Relaxed structures from a DFT study of interstitial H in a stack of amorphous HfO2 between TaN(001) electrodes

They can include metastable forms and reference structures, such as a clean host or a free molecule. Learned potentials proposed many of the starting structures, and made any amorphous part.

A periodic cell (HHf57N65O114Ta65), relaxed in r2SCAN:
302
Lattice="11.2093 0 0 0 11.2093 0 0.0931 0.4669 27.5963" pbc="T T T"
N 10.983 4.529 0.03
Ta 6.366 5.633 0.049
Ta 10.522 6.924 0.049
Ta 8.23 8.511 0.04
Ta 0.999 9.327 0.038
N 3.207 9.754 0.049
Ta 2.926 0.64 0.107
N 8.43 6.269 0.062
N 5.833 7.991 0.136
N 7.611 10.644 0.112
Ta 9.753 10.883 0.071
N 0.675 0.26 0.178
N 9.322 1.944 0.194
Ta 0.342 2.377 0.225
Ta 1.994 4.825 0.153
Ta 3.508 7.694 0.172
Ta 5.445 10.25 0.201
Ta 5.012 1.142 1.905
Ta 3.982 5.274 2.045
Ta 1.584 7.237 2.02
Ta 2.34 2.864 2.136
Ta 6.708 3.655 2.082
N 8.826 4.185 2.119
N 8.026 8.382 2.086
N 6.207 5.806 2.185
N 10.631 6.686 2.207
Ta 10.186 8.896 2.156
Ta 3.378 9.753 2.246
N 2.787 0.686 2.316
N 7.176 1.483 2.304
Ta 9.263 2.093 2.332
N 0.241 2.281 2.346
N 4.522 3.236 2.27
Ta 8.421 6.276 2.28
N 1.201 9.28 2.335
Ta 7.466 10.48 2.284
N 9.602 11.08 2.27
Ta 0.57 0.084 2.379
Ta 10.949 4.489 2.405
N 1.84 5.053 2.395
N 3.737 7.513 2.352
Ta 5.882 7.967 2.402
N 5.406 10.155 2.446
N 5.041 1.184 3.918
N 6.733 3.744 4.332
Ta 7.892 8.422 4.274
Ta 0.145 2.546 4.434
Ta 8.937 4.099 4.384
N 4.163 5.282 4.354
Ta 6.219 5.994 4.397
Ta 10.482 6.612 4.372
N 1.499 7.22 4.351
N 0.832 0.441 4.493
Ta 3.031 0.717 4.539
N 9.203 1.842 4.52
N 2.348 2.882 4.466
Ta 3.792 7.475 4.525
N 10.091 8.769 4.465
N 3.206 9.693 4.49
Ta 9.893 10.962 4.48
Ta 4.669 3.203 4.635
Ta 2.026 5.133 4.612
N 8.366 6.258 4.598
Ta 1.013 9.43 4.582
N 7.561 10.591 4.589
Ta 7.008 1.509 4.66
N 11.098 4.623 4.708
N 5.784 8.186 4.704
Ta 5.345 10.379 4.651
H 3.996 1.829 5.551
N 8.006 8.361 6.343
N 0.138 2.299 6.618
N 8.742 4.248 6.59
N 6.243 5.777 6.639
N 10.608 6.689 6.64
N 0.921 9.086 6.641
Ta 0.652 11.303 6.617
N 2.73 0.735 6.738
Ta 9.155 2.102 6.682
Ta 6.664 3.583 6.656
N 1.85 4.843 6.679
Ta 3.993 5.569 6.676
Ta 1.608 7.016 6.653
N 3.687 7.784 6.708
Ta 3.052 9.82 6.721
N 9.668 11.025 6.651
Ta 5.034 1.079 6.775
N 7.202 1.253 6.795
N 4.405 3.453 6.797
N 5.351 10.167 6.798
Ta 5.941 8.014 6.877
Ta 2.259 2.782 7
Ta 10.886 4.492 6.97
Ta 8.392 6.366 6.993
Ta 9.985 8.803 7.002
Ta 7.605 10.342 7.052
N 9.251 1.948 8.835
Ta 1.963 5.157 8.816
N 1.586 7.212 8.815
Ta 1.018 9.264 8.782
N 0.658 0.285 8.86
Ta 2.744 0.816 8.903
N 4.903 1.018 8.93
Ta 6.987 1.723 8.878
Ta 0.24 2.509 8.856
Ta 4.693 3.253 8.878
N 6.775 3.827 8.871
Ta 8.987 4.115 8.928
N 4.128 5.436 8.891
Ta 6.242 5.971 8.885
Ta 10.522 6.798 8.922
Ta 3.912 7.615 8.868
Ta 9.771 11.018 8.853
N 3.184 9.767 8.958
Ta 5.425 9.975 8.96
N 2.462 2.987 9.202
N 7.551 10.695 9.188
N 11.104 4.7 9.256
N 8.416 6.263 9.298
Ta 7.992 8.449 9.256
N 10.118 8.913 9.31
N 5.938 7.987 9.709
O 1.108 9.276 10.822
O 6.817 1.435 10.894
O 1.977 5.188 10.937
O 3.001 0.78 11
O 0.305 2.535 11.002
O 9.144 4.115 10.986
O 6.339 5.722 11.034
O 3.638 7.706 10.988
O 9.754 11.241 11.007
O 4.62 3.107 11.099
O 10.452 6.824 11.085
O 4.997 10.131 11.05
Hf 7.803 10.83 11.322
Hf 2.419 3.009 11.402
Hf 8.345 5.913 11.524
Hf 2.969 9.751 11.491
Hf 11.128 4.674 11.649
Hf 10.455 8.963 11.562
Hf 5.009 1.021 11.803
Hf 5.708 7.65 11.773
Hf 10.841 1.317 12.549
Hf 2.762 6.392 12.481
Hf 5.35 4.219 12.832
O 4.705 6.162 12.821
O 7.498 7.326 12.848
O 0.061 10.534 12.793
O 6.426 11.17 12.822
O 2.432 8.349 12.98
O 1.783 1.872 13.089
O 3.176 4.271 13.054
O 7.328 4.295 13.119
O 9.642 5.455 13.126
O 8.927 1.679 13.245
O 0.965 5.73 13.315
O 8.664 10.01 13.285
O 3.376 10.723 13.268
O 4.98 2.206 13.495
O 10.808 3.318 13.461
O 10.591 8.16 13.507
O 5.3 8.591 13.65
Hf 1.542 3.764 14.125
Hf 8.909 3.692 14.171
Hf 7.609 0.484 14.333
Hf 7.283 8.436 14.509
O 0.156 0.902 14.647
Hf 10.778 6.484 14.628
Hf 3.513 8.846 14.619
Hf 10.485 9.946 14.585
Hf 2.362 0.648 14.724
O 5.329 4.335 15.025
O 3.035 6.917 15.039
O 1.667 9.903 15.131
O 7.037 2.095 15.329
O 2.809 2.696 15.389
O 6.588 10.159 15.361
O 4.221 0.446 15.587
O 9.361 5.303 15.597
Hf 4.871 2.42 15.682
O 9.038 8.694 15.693
O 9.077 11.336 15.658
O 0.767 4.974 15.765
O 6.711 7.077 15.771
O 0.581 7.579 16.043
O 9.444 2.774 16.07
Hf 10.864 1.256 16.548
Hf 6.017 5.47 16.537
O 10.922 10.325 16.621
Hf 2.176 6.176 16.725
O 3.616 9.289 16.719
O 1.694 0.888 16.924
Hf 5.457 10.589 17.026
Hf 1.286 9.209 17.117
O 4.147 5.708 17.186
O 5.757 1.418 17.291
O 7.079 3.882 17.286
Hf 10.158 4.499 17.308
Hf 7.811 1.84 17.374
O 0.366 3.013 17.459
Hf 9.054 9.783 17.465
O 7.395 10.929 17.76
O 4.132 3.076 17.928
O 9.603 0.708 18.077
O 2.229 7.604 18.089
Hf 2.116 2.44 18.227
O 5.639 8.892 18.276
O 8.831 5.593 18.457
O 0.062 5.916 18.466
O 10.756 8.718 18.485
O 2.268 4.702 18.576
O 8.208 8.303 18.648
O 9.238 3.135 18.666
O 6.201 5.808 18.722
O 4.331 11.07 18.732
Hf 3.703 8.949 18.9
O 1.889 9.988 18.971
Hf 4.246 5.063 19.204
Hf 4.98 1.637 19.322
O 6.947 2.282 19.309
Hf 7.519 4.294 19.36
Hf 9.732 7.174 19.394
O 0.846 1.607 19.638
O 4.226 7.124 19.607
Hf 6.449 7.719 19.726
Hf 10.038 1.574 19.907
O 3.156 2.248 20.137
Hf 1.293 5.683 20.135
O 10.435 10.803 20.36
O 5.475 3.967 20.564
Hf 0.822 9.652 20.578
O 8.41 0.742 20.766
O 8.014 6.683 20.773
O 1.692 7.658 20.887
O 0.798 3.958 21.004
O 3.217 5.36 21.023
O 10.631 6.014 21.024
O 4.219 9.23 20.975
O 7.072 9.278 21.011
O 5.563 0.859 21.111
O 8.4 3.582 21.095
O 10.251 8.535 21.104
O 5.62 6.849 21.523
Hf 1.629 2.049 21.561
Hf 8.876 10.176 21.653
O 10.685 2.072 21.826
O 1.721 11.007 21.795
Hf 7.197 1.876 21.873
Hf 3.583 7.416 21.863
Hf 10.113 4.203 22.017
Hf 5.596 10.26 22.156
Hf 4.656 4.299 22.463
Hf 7.242 6.918 22.699
Hf 10.45 7.315 22.758
O 2.979 3.149 22.892
O 7.232 11.251 22.886
O 9.15 5.771 23.138
O 8.705 8.464 23.162
O 9.893 11.063 23.174
O 5.831 2.634 23.284
O 6.499 5.072 23.311
O 2.661 8.702 23.307
O 8.688 2.662 23.422
O 3.921 5.995 23.392
O 5.906 8.554 23.44
O 4.273 11.2 23.449
O 11.159 3.786 23.645
O 0.801 6.384 23.617
O 1.263 1.399 23.667
Hf 2.362 10.747 23.816
O 11.199 8.877 23.86
Hf 10.418 1.699 24.044
Hf 7.413 3.791 24.673
Hf 9.565 9.768 24.81
Hf 2.305 2.955 24.897
Hf 5.22 1.264 25.004
Hf 1.502 7.905 24.992
O 4.324 3.673 25.232
Hf 11.097 5.051 25.262
O 3.079 1.159 25.424
Hf 4.201 5.784 25.429
O 7.107 1.913 25.476
O 2.042 5.136 25.548
O 6.125 6.556 25.536
Hf 5.834 8.619 25.477
O 1.613 9.911 25.516
O 9.852 0.494 25.593
O 9.143 4.455 25.552
O 10.754 6.999 25.635
O 3.711 7.852 25.6
O 7.843 8.988 25.616
O 0.392 2.849 25.745
O 5.528 10.599 25.658
N 6.732 4.159 26.658
N 10.343 9.384 26.712
N 5.07 1.587 27.13
N 1.584 7.529 27.3
N 2.608 3.224 27.406
N 4.227 5.936 27.528
Ta 7.228 2.129 27.571
Ta 4.799 3.717 27.583
Ta 8.726 4.492 27.59

A periodic cell (HHf57N65O114Ta65), relaxed in r2SCAN:
302
Lattice="11.2093 0 0 0 11.2093 0 0.0931 0.4669 27.5963" pbc="T T T"
N 10.98 4.529 0.018
Ta 6.358 5.646 0.043
Ta 10.518 6.929 0.044
Ta 8.234 8.521 0.027
Ta 0.994 9.332 0.03
N 3.193 9.759 0.033
Ta 2.919 0.635 0.125
N 8.422 6.278 0.051
N 5.834 7.997 0.121
N 7.602 10.643 0.13
Ta 9.752 10.888 0.068
N 0.674 0.263 0.188
N 9.31 1.95 0.189
Ta 0.324 2.378 0.23
Ta 1.997 4.83 0.152
Ta 3.503 7.71 0.166
Ta 5.427 10.224 0.224
Ta 4.985 1.156 1.947
Ta 1.587 7.25 2.007
Ta 2.337 2.873 2.148
Ta 6.697 3.673 2.07
N 8.814 4.196 2.088
Ta 3.983 5.278 2.052
N 8.04 8.386 2.075
Ta 10.185 8.904 2.148
N 6.202 5.839 2.175
N 10.631 6.697 2.198
Ta 3.37 9.763 2.231
N 2.788 0.695 2.34
N 7.163 1.493 2.322
Ta 9.262 2.101 2.329
N 4.52 3.237 2.273
Ta 8.417 6.285 2.273
N 3.743 7.527 2.347
N 1.201 9.286 2.342
Ta 7.475 10.471 2.298
N 9.602 11.087 2.272
Ta 0.567 0.095 2.4
N 0.239 2.291 2.353
Ta 10.93 4.497 2.394
N 1.829 5.066 2.379
Ta 5.883 8.029 2.364
N 5.396 10.215 2.477
N 5.025 1.208 3.993
N 6.722 3.796 4.286
N 4.194 5.288 4.304
Ta 7.899 8.429 4.268
Ta 0.147 2.554 4.447
Ta 8.928 4.105 4.351
Ta 6.227 6.002 4.373
Ta 10.474 6.6 4.352
N 1.493 7.213 4.376
N 0.842 0.455 4.489
N 9.237 1.861 4.522
N 2.39 2.89 4.494
Ta 3.772 7.473 4.535
N 10.103 8.769 4.474
N 3.209 9.73 4.509
Ta 9.897 10.964 4.497
Ta 3.055 0.758 4.636
Ta 7.065 1.482 4.624
Ta 2.073 5.119 4.554
N 8.366 6.261 4.58
Ta 1.002 9.452 4.574
N 7.581 10.591 4.572
Ta 4.647 3.204 4.681
N 11.1 4.629 4.696
N 5.779 8.18 4.698
Ta 5.351 10.37 4.676
H 5.92 2.353 5.763
N 8.02 8.324 6.339
Ta 0.671 0.146 6.614
N 0.056 2.341 6.603
N 8.787 4.258 6.553
N 1.791 4.923 6.628
Ta 3.965 5.559 6.603
N 6.224 5.82 6.606
N 10.611 6.698 6.626
N 2.727 0.907 6.7
Ta 9.011 2.093 6.672
Ta 6.685 3.748 6.735
Ta 1.616 7.042 6.68
N 3.677 7.807 6.705
N 0.98 9.145 6.667
N 9.704 11.014 6.665
N 7.202 1.035 6.827
Ta 4.974 1.079 6.764
N 4.346 3.426 6.774
Ta 3.119 9.902 6.78
N 5.388 10.155 6.807
Ta 5.943 7.996 6.878
Ta 2.173 2.916 6.953
Ta 10.866 4.544 6.974
Ta 8.391 6.362 7.007
Ta 10.016 8.786 6.995
Ta 7.632 10.269 7.092
Ta 2.781 0.684 8.846
Ta 6.989 1.736 8.832
N 9.242 1.942 8.81
Ta 0.233 2.524 8.826
Ta 4.728 3.231 8.84
Ta 1.957 5.125 8.804
N 4.108 5.449 8.833
N 1.587 7.22 8.812
Ta 0.98 9.279 8.811
N 0.654 0.305 8.862
N 4.908 1.001 8.915
N 6.776 3.852 8.94
Ta 8.975 4.105 8.943
Ta 6.24 5.937 8.894
Ta 10.534 6.788 8.932
Ta 3.901 7.627 8.866
Ta 9.79 11.01 8.861
N 3.178 9.732 9.017
Ta 5.424 9.966 8.961
N 2.491 2.903 9.138
N 7.558 10.672 9.196
N 11.101 4.698 9.256
N 8.426 6.264 9.316
Ta 7.993 8.424 9.288
N 10.099 8.892 9.329
N 5.947 7.958 9.673
O 1.101 9.271 10.845
O 6.815 1.417 10.866
O 1.998 5.151 10.914
O 3.01 0.733 10.968
O 0.317 2.526 10.982
O 9.151 4.099 10.989
O 6.326 5.721 11.036
O 3.654 7.684 10.981
O 9.758 11.235 11.005
O 4.619 3.097 11.083
O 10.464 6.815 11.089
O 5.022 10.103 11.06
Hf 7.802 10.826 11.314
Hf 2.422 2.993 11.366
Hf 8.341 5.898 11.532
Hf 2.978 9.745 11.486
Hf 11.136 4.666 11.641
Hf 10.451 8.956 11.582
Hf 5.022 1.02 11.776
Hf 5.718 7.668 11.767
Hf 10.853 1.314 12.539
Hf 2.78 6.379 12.46
Hf 5.36 4.224 12.804
O 4.719 6.172 12.83
O 0.058 10.534 12.802
O 6.434 11.183 12.818
O 7.499 7.314 12.853
O 3.193 4.266 13.03
O 2.449 8.331 12.974
O 1.806 1.863 13.063
O 7.341 4.297 13.104
O 9.656 5.446 13.121
O 8.943 1.676 13.237
O 0.982 5.721 13.296
O 8.67 9.998 13.285
O 3.375 10.711 13.265
O 10.823 3.312 13.45
O 4.998 2.208 13.475
O 10.597 8.155 13.518
O 5.313 8.595 13.652
Hf 1.561 3.756 14.104
Hf 8.92 3.684 14.163
Hf 7.627 0.476 14.325
Hf 7.295 8.434 14.51
O 0.178 0.913 14.646
Hf 10.8 6.469 14.621
Hf 3.522 8.842 14.614
Hf 10.499 9.945 14.598
Hf 2.372 0.643 14.713
O 5.342 4.335 15.009
O 3.044 6.92 15.052
O 1.668 9.897 15.129
O 7.06 2.1 15.31
O 2.832 2.689 15.362
O 6.603 10.162 15.357
O 4.233 0.436 15.569
Hf 4.889 2.412 15.639
O 9.378 5.302 15.59
O 0.788 4.967 15.749
O 9.045 8.706 15.705
O 9.1 11.34 15.652
O 6.723 7.078 15.776
O 0.583 7.571 16.047
O 9.46 2.777 16.065
Hf 10.882 1.262 16.548
Hf 6.024 5.466 16.526
O 10.938 10.33 16.634
Hf 2.185 6.169 16.726
O 3.624 9.293 16.717
O 1.713 0.901 16.923
Hf 5.464 10.594 17.016
Hf 1.299 9.201 17.114
O 4.155 5.7 17.183
O 5.761 1.427 17.268
O 7.099 3.889 17.275
Hf 10.167 4.5 17.305
Hf 7.819 1.846 17.361
O 0.38 3.02 17.46
Hf 9.064 9.794 17.471
O 7.403 10.937 17.751
O 4.141 3.084 17.952
O 9.609 0.718 18.073
O 2.243 7.602 18.088
Hf 2.125 2.442 18.237
O 5.651 8.894 18.272
O 8.84 5.597 18.454
O 0.072 5.915 18.463
O 10.778 8.72 18.499
O 2.275 4.703 18.578
O 9.249 3.142 18.662
O 6.21 5.805 18.718
O 8.222 8.311 18.653
O 4.348 11.073 18.728
Hf 3.715 8.951 18.895
O 1.903 9.992 18.963
Hf 4.257 5.059 19.199
Hf 4.994 1.641 19.316
O 6.957 2.284 19.29
Hf 7.53 4.294 19.355
Hf 9.742 7.174 19.393
O 0.844 1.611 19.639
O 4.237 7.127 19.605
Hf 6.457 7.717 19.72
Hf 10.033 1.579 19.908
O 3.161 2.232 20.146
Hf 1.303 5.684 20.134
O 10.432 10.805 20.354
O 5.485 3.962 20.562
Hf 0.818 9.649 20.559
O 8.407 0.743 20.766
O 8.021 6.681 20.771
O 1.699 7.659 20.885
O 0.808 3.96 21.007
O 3.229 5.36 21.021
O 10.639 6.015 21.021
O 4.221 9.233 20.975
O 7.073 9.28 21.009
O 5.573 0.867 21.114
O 8.412 3.575 21.093
O 10.254 8.536 21.104
O 5.627 6.847 21.521
Hf 1.632 2.044 21.56
Hf 8.878 10.175 21.649
O 10.686 2.074 21.828
O 1.719 11.001 21.789
Hf 7.207 1.873 21.891
Hf 3.591 7.417 21.86
Hf 10.123 4.205 22.015
Hf 5.597 10.266 22.15
Hf 4.66 4.299 22.454
Hf 7.249 6.914 22.695
Hf 10.457 7.316 22.757
O 2.984 3.151 22.896
O 7.239 11.246 22.889
O 9.156 5.772 23.132
O 8.707 8.462 23.16
O 9.896 11.064 23.17
O 5.829 2.633 23.295
O 6.504 5.067 23.308
O 2.667 8.702 23.307
O 8.682 2.651 23.431
O 3.927 5.99 23.392
O 5.904 8.558 23.433
O 4.277 11.201 23.457
O 11.161 3.785 23.648
O 0.807 6.385 23.619
O 1.267 1.397 23.663
Hf 2.363 10.741 23.808
O 11.202 8.879 23.856
Hf 10.421 1.699 24.044
Hf 7.403 3.783 24.677
Hf 9.565 9.771 24.803
Hf 2.299 2.955 24.892
Hf 5.202 1.265 25.022
Hf 1.501 7.908 24.991
O 4.32 3.657 25.262
Hf 11.095 5.052 25.265
O 3.076 1.165 25.437
Hf 4.199 5.778 25.43
O 7.09 1.911 25.492
O 9.138 4.455 25.542
O 2.042 5.115 25.546
O 6.12 6.56 25.529
Hf 5.828 8.623 25.463
O 1.609 9.915 25.51
O 9.847 0.497 25.592
O 10.751 7.001 25.63
O 3.707 7.846 25.598
O 7.837 9.002 25.61
O 0.389 2.839 25.748
O 5.511 10.599 25.68
N 6.72 4.165 26.659
N 10.345 9.388 26.703
N 5.071 1.571 27.172
N 1.582 7.528 27.294
N 2.598 3.22 27.438
N 4.225 5.936 27.532
Ta 7.216 2.131 27.584
Ta 4.787 3.708 27.587
Ta 8.718 4.493 27.577

A periodic cell (HHf57N65O114Ta65), relaxed in r2SCAN:
302
Lattice="11.2093 0 0 0 11.2093 0 0.0931 0.4669 27.5963" pbc="T T T"
N 10.989 4.522 0.025
Ta 6.363 5.64 0.05
N 8.427 6.275 0.046
Ta 10.517 6.925 0.049
Ta 8.227 8.521 0.017
Ta 0.984 9.317 0.046
Ta 2.934 0.642 0.113
N 5.821 8.022 0.133
N 3.213 9.747 0.101
N 7.587 10.632 0.149
Ta 9.76 10.887 0.062
N 0.679 0.254 0.181
N 9.319 1.945 0.193
Ta 0.348 2.37 0.227
Ta 1.991 4.84 0.152
Ta 3.521 7.684 0.178
Ta 5.401 10.302 0.16
Ta 4.995 1.203 1.903
Ta 1.6 7.229 2.019
N 7.984 8.347 2.047
Ta 2.338 2.846 2.123
Ta 6.709 3.663 2.105
N 8.841 4.195 2.095
Ta 3.981 5.295 2.052
N 6.205 5.84 2.189
N 10.64 6.69 2.203
Ta 10.139 8.885 2.154
N 9.619 11.112 2.247
N 2.789 0.675 2.327
N 7.164 1.471 2.306
Ta 9.224 2.105 2.319
N 4.517 3.271 2.26
Ta 8.429 6.264 2.266
N 1.174 9.266 2.325
Ta 3.361 9.732 2.326
N 5.453 10.239 2.305
Ta 7.562 10.46 2.348
Ta 0.567 0.088 2.39
N 0.218 2.292 2.352
Ta 10.942 4.495 2.419
N 1.837 5.033 2.387
N 3.743 7.507 2.365
Ta 5.869 8.014 2.393
N 5.041 1.217 3.933
N 4.195 5.255 4.323
Ta 7.921 8.435 4.271
Ta 0.131 2.543 4.445
N 6.718 3.739 4.354
Ta 8.932 4.101 4.368
Ta 6.213 5.986 4.401
Ta 10.479 6.591 4.367
N 1.48 7.19 4.373
Ta 5.415 10.248 4.443
N 0.825 0.435 4.511
Ta 3.019 0.727 4.534
N 9.225 1.85 4.518
N 2.385 2.852 4.485
N 10.094 8.754 4.479
N 3.17 9.649 4.544
Ta 9.883 10.952 4.453
Ta 7.024 1.5 4.648
Ta 2.078 5.113 4.567
N 8.357 6.258 4.58
Ta 3.745 7.442 4.556
Ta 0.989 9.426 4.559
N 7.595 10.597 4.628
Ta 4.644 3.138 4.688
N 11.105 4.616 4.707
N 5.769 8.128 4.714
H 4.329 11.271 5.481
N 7.99 8.355 6.335
N 0.111 2.291 6.615
N 8.747 4.242 6.57
N 1.822 4.875 6.64
Ta 3.988 5.544 6.631
N 6.23 5.765 6.628
N 10.594 6.683 6.643
N 0.899 9.086 6.623
N 9.694 11.014 6.642
Ta 0.675 11.303 6.638
N 2.752 0.823 6.711
Ta 5.027 1.149 6.709
Ta 9.142 2.085 6.686
Ta 6.674 3.588 6.696
Ta 1.593 7.023 6.69
N 3.674 7.769 6.723
N 7.194 1.247 6.802
N 4.389 3.369 6.786
Ta 3.023 9.836 6.793
N 5.397 10.157 6.822
Ta 2.202 2.834 6.95
Ta 5.925 8.015 6.881
Ta 10.87 4.5 6.965
Ta 8.371 6.362 6.998
Ta 9.968 8.785 7.006
Ta 7.623 10.343 7.046
N 4.908 1.043 8.846
N 9.25 1.939 8.85
Ta 0.238 2.509 8.842
Ta 1.95 5.142 8.804
N 1.588 7.212 8.836
Ta 1.056 9.257 8.784
N 0.641 0.292 8.88
Ta 2.73 0.731 8.866
Ta 6.994 1.715 8.881
Ta 4.723 3.246 8.86
N 6.786 3.83 8.913
Ta 8.973 4.094 8.934
N 4.116 5.437 8.851
Ta 6.252 5.957 8.884
Ta 10.515 6.799 8.929
Ta 3.917 7.613 8.876
Ta 9.758 11.031 8.857
N 3.212 9.753 9.015
Ta 5.444 9.953 8.971
N 2.475 2.941 9.153
N 11.094 4.696 9.247
Ta 7.982 8.438 9.243
N 7.543 10.686 9.185
N 8.421 6.258 9.308
N 10.131 8.927 9.3
N 5.935 7.961 9.722
O 1.111 9.286 10.831
O 6.792 1.413 10.888
O 1.99 5.169 10.92
O 3.021 0.762 10.965
O 0.314 2.53 10.988
O 9.149 4.104 10.988
O 6.336 5.706 11.047
O 3.651 7.693 10.992
O 9.735 11.235 11.017
O 4.622 3.094 11.096
O 10.453 6.827 11.085
O 5.029 10.136 11.061
Hf 7.784 10.81 11.325
Hf 2.422 3.006 11.373
Hf 8.347 5.899 11.53
Hf 2.985 9.746 11.478
Hf 11.136 4.671 11.64
Hf 10.453 8.971 11.557
Hf 4.998 1.017 11.832
Hf 5.724 7.641 11.785
Hf 10.845 1.317 12.541
Hf 2.773 6.389 12.469
Hf 5.359 4.221 12.822
O 4.711 6.165 12.838
O 0.059 10.539 12.793
O 6.432 11.179 12.841
O 7.51 7.314 12.858
O 3.187 4.271 13.035
O 2.452 8.349 12.978
O 1.804 1.871 13.067
O 7.34 4.293 13.117
O 9.657 5.449 13.122
O 8.938 1.684 13.25
O 0.977 5.73 13.302
O 8.663 10.001 13.288
O 3.399 10.738 13.252
O 4.989 2.216 13.504
O 10.822 3.316 13.451
O 10.601 8.161 13.504
O 5.318 8.596 13.655
Hf 1.556 3.763 14.109
Hf 8.923 3.693 14.169
Hf 7.625 0.486 14.338
Hf 7.301 8.439 14.513
O 0.177 0.914 14.64
Hf 10.794 6.485 14.622
Hf 3.53 8.846 14.617
Hf 10.5 9.944 14.586
Hf 2.379 0.655 14.713
O 5.34 4.341 15.023
O 3.048 6.926 15.049
O 1.683 9.909 15.122
O 7.048 2.095 15.336
O 2.821 2.699 15.375
O 6.606 10.16 15.369
O 4.235 0.452 15.585
O 9.375 5.308 15.593
Hf 4.881 2.427 15.687
O 9.055 8.697 15.699
O 9.102 11.334 15.652
O 0.783 4.975 15.754
O 6.726 7.083 15.779
O 0.591 7.583 16.039
O 9.455 2.779 16.068
Hf 10.881 1.262 16.542
Hf 6.025 5.475 16.535
O 10.942 10.33 16.622
Hf 2.185 6.177 16.726
O 3.626 9.297 16.717
O 1.709 0.899 16.921
Hf 5.47 10.595 17.025
Hf 1.306 9.213 17.109
O 4.155 5.709 17.188
O 5.768 1.423 17.295
O 7.086 3.888 17.288
Hf 10.167 4.504 17.306
Hf 7.821 1.848 17.378
O 0.374 3.019 17.461
Hf 9.071 9.792 17.466
O 7.411 10.938 17.759
O 4.137 3.077 17.921
O 9.616 0.717 18.072
O 2.241 7.609 18.086
Hf 2.124 2.446 18.229
O 5.649 8.897 18.274
O 8.841 5.601 18.453
O 0.073 5.92 18.461
O 10.774 8.725 18.491
O 2.278 4.707 18.578
O 8.221 8.313 18.65
O 9.243 3.142 18.665
O 6.21 5.815 18.722
O 4.342 11.074 18.732
Hf 3.714 8.956 18.899
O 1.901 9.996 18.963
Hf 4.255 5.072 19.207
Hf 4.985 1.643 19.319
O 6.952 2.292 19.317
Hf 7.528 4.306 19.36
Hf 9.743 7.18 19.392
O 0.855 1.606 19.637
O 4.234 7.13 19.607
Hf 6.458 7.726 19.724
Hf 10.049 1.581 19.903
O 3.162 2.253 20.135
Hf 1.301 5.687 20.135
O 10.437 10.808 20.353
O 5.48 3.975 20.57
Hf 0.824 9.655 20.564
O 8.418 0.751 20.761
O 8.022 6.686 20.771
O 1.698 7.666 20.884
O 0.803 3.961 20.999
O 3.223 5.367 21.026
O 10.639 6.021 21.021
O 4.224 9.237 20.973
O 7.078 9.285 21.008
O 5.568 0.867 21.107
O 8.408 3.594 21.095
O 10.256 8.542 21.102
O 5.628 6.857 21.523
Hf 1.634 2.047 21.56
Hf 8.88 10.184 21.648
O 10.691 2.078 21.825
O 1.721 11.008 21.791
Hf 7.203 1.888 21.858
Hf 3.589 7.425 21.862
Hf 10.123 4.21 22.016
Hf 5.601 10.27 22.153
Hf 4.654 4.304 22.468
Hf 7.25 6.919 22.697
Hf 10.46 7.322 22.755
O 2.979 3.149 22.888
O 7.237 11.26 22.877
O 9.16 5.779 23.135
O 8.711 8.469 23.161
O 9.898 11.069 23.17
O 5.837 2.637 23.279
O 6.505 5.078 23.316
O 2.668 8.706 23.309
O 8.693 2.667 23.418
O 3.926 6.004 23.392
O 5.906 8.562 23.436
O 4.269 11.21 23.438
O 11.168 3.791 23.644
O 0.808 6.393 23.612
O 1.263 1.4 23.666
Hf 2.361 10.747 23.816
O 11.208 8.886 23.86
Hf 10.419 1.706 24.042
Hf 7.414 3.787 24.674
Hf 9.567 9.774 24.802
Hf 2.3 2.957 24.898
Hf 5.215 1.286 24.98
Hf 1.506 7.908 24.994
O 4.32 3.683 25.203
Hf 11.097 5.054 25.264
O 3.078 1.161 25.424
Hf 4.199 5.788 25.428
O 7.107 1.911 25.476
O 9.141 4.457 25.548
O 2.041 5.149 25.545
O 6.123 6.569 25.539
Hf 5.826 8.622 25.469
O 1.627 9.913 25.527
O 9.843 0.499 25.591
O 10.764 7.002 25.635
O 3.711 7.859 25.603
O 7.833 9.012 25.604
O 5.512 10.611 25.649
O 0.387 2.847 25.743
N 6.725 4.162 26.657
N 10.342 9.383 26.703
N 5.062 1.62 27.097
N 1.589 7.532 27.308
N 2.603 3.239 27.387
N 4.226 5.934 27.528
Ta 7.215 2.119 27.581
Ta 4.797 3.72 27.581
Ta 8.715 4.493 27.584
